Relaxed structures: P-3m1 Co2AlSi2(11-20) on P63/mmc MoS2(0001)

3 cells of Co2AlSi2(11-20) on 11 of MoS2(0001), with [1-101] along [5-4-10]; the film is strained by +3.4% and +0.4% in the plane and −1.0% along its normal. The learned potential PET-MAD placed the film on the substrate, for up to three pairs of terminations. DFT then relaxed up to 6 Å on each side of the interface, with the rest of the substrate held and the rest of the film rigid, and the same atoms of each slab alone.

The strained slab of P-3m1 Co2AlSi2(11-20) alone (18 Al, 36 Co and 36 Si atoms), relaxed in r2SCAN+rVV10:
90
Lattice="-1.5874 8.2483 0 -11.1117 -2.7494 0 0 0 23.04" pbc="T T F"
Al -1.349 1.354 6.6
Al -5.582 3.187 6.6
Al -9.815 5.02 6.6
Co -7.997 -0.798 6.766
Si -3.746 -0.222 6.79
Si -10.063 0.18 6.79
Co -5.81 0.756 6.766
Si -7.979 1.611 6.791
Co -10.043 2.589 6.766
Si -12.212 3.444 6.79
Co -1.119 3.784 6.766
Si -3.184 4.762 6.79
Co -5.352 5.617 6.766
Si -7.417 6.595 6.79
Co -3.165 7.172 6.766
Si -9.256 -1.547 8.592
Co -11.332 -0.638 8.648
Co -2.476 0.595 8.648
Si -4.552 1.504 8.592
Co -6.709 2.428 8.648
Si -2.378 3.036 8.592
Si -8.785 3.337 8.592
Co -4.453 3.944 8.648
Co -10.942 4.261 8.648
Si -6.611 4.869 8.592
Co -8.686 5.777 8.648
Si -1.906 7.92 8.592
Al -6.903 -0.022 8.658
Al -11.137 1.812 8.657
Al -4.258 6.394 8.658
Co -8.035 -0.812 10.557
Si -3.712 -0.151 10.558
Si -10.096 0.108 10.558
Co -5.772 0.769 10.557
Al -1.348 1.353 10.562
Si -7.945 1.682 10.558
Co -10.005 2.601 10.557
Al -5.582 3.186 10.562
Si -12.178 3.515 10.558
Co -1.157 3.77 10.557
Si -3.218 4.691 10.558
Al -9.815 5.019 10.562
Co -5.39 5.603 10.557
Si -7.451 6.523 10.558
Co -3.127 7.184 10.557
Si -9.261 -1.526 12.49
Co -11.331 -0.608 12.472
Al -6.905 -0.022 12.479
Co -2.478 0.564 12.472
Si -4.545 1.485 12.491
Al -11.138 1.811 12.479
Co -6.711 2.397 12.472
Si -2.383 3.056 12.49
Si -8.777 3.318 12.491
Co -4.452 3.974 12.472
Co -10.944 4.23 12.472
Si -6.616 4.889 12.49
Co -8.685 5.807 12.472
Al -4.26 6.393 12.479
Si -1.899 7.901 12.491
Co -8.033 -0.787 14.386
Co -5.777 0.744 14.383
Al -1.347 1.351 14.375
Co -10.01 2.577 14.383
Al -5.58 3.184 14.375
Co -1.154 3.795 14.386
Al -9.813 5.017 14.375
Co -5.387 5.628 14.386
Co -3.131 7.16 14.383
Si -3.7 -0.173 14.458
Si -10.108 0.133 14.457
Si -7.933 1.66 14.458
Si -12.166 3.493 14.458
Si -3.229 4.715 14.457
Si -7.462 6.548 14.457
Si -9.305 -1.607 16.246
Si -4.506 1.568 16.247
Si -2.426 2.976 16.246
Si -8.739 3.401 16.247
Si -6.659 4.809 16.246
Si -1.86 7.983 16.247
Co -11.366 -0.617 16.264
Co -2.445 0.575 16.264
Co -6.678 2.409 16.264
Co -4.488 3.965 16.264
Co -10.911 4.241 16.264
Co -8.721 5.798 16.264
Al -6.897 -0.024 16.444
Al -11.13 1.809 16.444
Al -4.252 6.391 16.444
